Relaxed structures: P4/nmm BaHfN2(001) on Fm-3m MgO(100)

1 cell of BaHfN2(001) on 2 of MgO(100), with [010] along [001]; the film is strained by +1.5% and +1.5% in the plane and −1.3% along its normal. The learned potential PET-MAD placed the film on the substrate, for up to three pairs of terminations. DFT then relaxed up to 6 Å on each side of the interface, with the rest of the substrate held and the rest of the film rigid, and the same atoms of each slab alone.

The interface (6 Ba, 6 Hf, 18 Mg, 12 N and 18 O atoms), relaxed in r2SCAN+rVV10:
60
Lattice="2.9591 2.9591 0 -2.9591 2.9591 0 0 0 56" pbc="T T F"
O 1.477 1.479 7.175
Mg -0.003 2.959 7.191
Mg 2.956 2.959 7.191
O 1.477 4.438 7.175
Mg 1.477 1.479 9.28
O -0.003 2.958 9.298
O 2.956 2.959 9.298
Mg 1.477 4.439 9.28
O 1.478 1.479 11.392
Mg -0.002 2.959 11.374
Mg 2.957 2.959 11.374
O 1.478 4.438 11.392
O 0 0 13.474
Mg -1.48 1.48 13.474
Mg 1.48 1.48 13.474
O 0 2.959 13.474
Mg 0 0 15.567
O -1.48 1.48 15.567
O 1.48 1.48 15.567
Mg 0 2.959 15.567
O 0 0 17.659
Mg -1.48 1.48 17.659
Mg 1.48 1.48 17.659
O 0 2.959 17.659
Mg 0 2.96 19.742
Mg 0 0.001 19.769
O -1.479 1.48 19.761
O 1.48 1.48 19.761
O 0 2.96 21.839
O 0.001 0.001 21.858
Mg -1.479 1.48 21.871
Mg 1.48 1.481 21.872
Mg 0 2.961 23.769
O -1.479 1.48 24.101
O 1.48 1.481 24.101
Mg -2.957 2.96 24.463
Ba 0.014 2.957 26.644
N -2.955 2.962 26.79
Hf -2.952 2.961 28.741
N -1.472 1.482 29.439
N -1.473 4.441 29.439
Hf 0.007 2.962 30.134
N 0.007 2.962 32.099
Ba -2.952 2.965 32.295
Ba 0.006 2.965 34.814
N -2.953 2.962 35.012
Hf -2.953 2.963 36.985
N -1.473 1.482 37.679
N -1.474 4.443 37.678
Hf 0.006 2.964 38.371
N 0.007 2.962 40.344
Ba -2.952 2.965 40.541
Ba 0.006 2.965 43.06
N -2.953 2.962 43.258
Hf -2.952 2.962 45.227
N -1.473 1.481 45.913
N -1.473 4.439 45.915
Hf 0.008 2.961 46.61
N 0.008 2.956 48.563
Ba -2.946 2.964 48.864

The strained slab of P4/nmm BaHfN2(001) alone (6 Ba, 6 Hf and 12 N atoms), relaxed in r2SCAN+rVV10:
24
Lattice="2.9591 2.9591 0 -2.9591 2.9591 0 0 0 35.84" pbc="T T F"
Ba -0.013 2.958 6.794
N -2.928 2.985 7.049
Hf 0.013 0.015 9.002
N -1.467 1.494 9.697
N 1.491 1.493 9.698
Hf 0.012 2.973 10.388
N 0.009 2.971 12.354
Ba 0.008 0.014 12.551
Ba 0.008 2.973 15.069
N 0.007 0.011 15.268
Hf 0.007 0.012 17.241
N -1.472 1.491 17.934
N 1.487 1.492 17.934
Hf 0.007 2.972 18.627
N 0.009 2.971 20.6
Ba 0.008 0.014 20.797
Ba 0.008 2.973 23.316
N 0.007 0.011 23.514
Hf 0.008 0.011 25.483
N -1.471 1.489 26.169
N 1.488 1.488 26.17
Hf 0.009 2.969 26.865
N 0.009 2.964 28.819
Ba -2.945 2.973 29.12
